Relaxed crystal structures

Cs2ZrO3 (Cmc21), relaxed in r2SCAN:
{"group": "Cmc2_1", "cell": {"a": 13.013, "b": 7.585, "c": 6.353}, "sites": [["Cs", "8b", 0.1612, 0.3294, 0.07], ["Zr", "4a", 0, 0.1505, 0.5871], ["O", "8b", 0.1218, 0.2899, 0.549], ["O", "4a", 0, 0.0582, 0.8864]]}

Cs2Zr2O5 (C2/m), relaxed in r2SCAN:
{"group": "C2/m", "cell": {"a": 12.407, "b": 4.021, "c": 7.569, "beta": 99.96}, "sites": [["Cs", "4i", 0.3939, 0, 0.1363], ["Zr", "4i", 0.1449, 0, 0.4118], ["O", "4i", 0.1214, 0, 0.1608], ["O", "4i", 0.3194, 0, 0.5121], ["O", "2c", 0, 0, 0.5]]}

Ba3ZrO5 (P4/mmm), relaxed in r2SCAN:
{"group": "P4/mmm", "cell": {"a": 4.153, "c": 9.481}, "sites": [["Zr", "1a", 0, 0, 0], ["Ba", "1b", 0, 0, 0.5], ["Ba", "2h", 0.5, 0.5, 0.2138], ["O", "2f", 0, 0.5, 0], ["O", "2g", 0, 0, 0.2242], ["O", "1d", 0.5, 0.5, 0.5]]}

Ra3ZrO5 (P4/mmm), relaxed in r2SCAN:
{"group": "P4/mmm", "cell": {"a": 4.21, "c": 9.788}, "sites": [["Zr", "1a", 0, 0, 0], ["Ra", "1b", 0, 0, 0.5], ["Ra", "2h", 0.5, 0.5, 0.2114], ["O", "2f", 0, 0.5, 0], ["O", "2g", 0, 0, 0.2172], ["O", "1d", 0.5, 0.5, 0.5]]}

Ba3ZrO5 (P4/mmm), relaxed in PBE:
{"group": "P4/mmm", "cell": {"a": 4.179, "c": 9.508}, "sites": [["Zr", "1a", 0, 0, 0], ["Ba", "1b", 0, 0, 0.5], ["Ba", "2h", 0.5, 0.5, 0.2137], ["O", "2f", 0, 0.5, 0], ["O", "2g", 0, 0, 0.2247], ["O", "1d", 0.5, 0.5, 0.5]]}

Ba3ZrO5 (I4/mcm), relaxed in r2SCAN:
{"group": "I4/mcm", "cell": {"a": 7.343, "c": 12.488}, "sites": [["Ba", "4a", 0, 0, 0.25], ["Ba", "8h", 0.1825, 0.6825, 0], ["Zr", "4b", 0, 0.5, 0.25], ["O", "4c", 0, 0, 0], ["O", "16l", 0.149, 0.649, 0.6541]]}
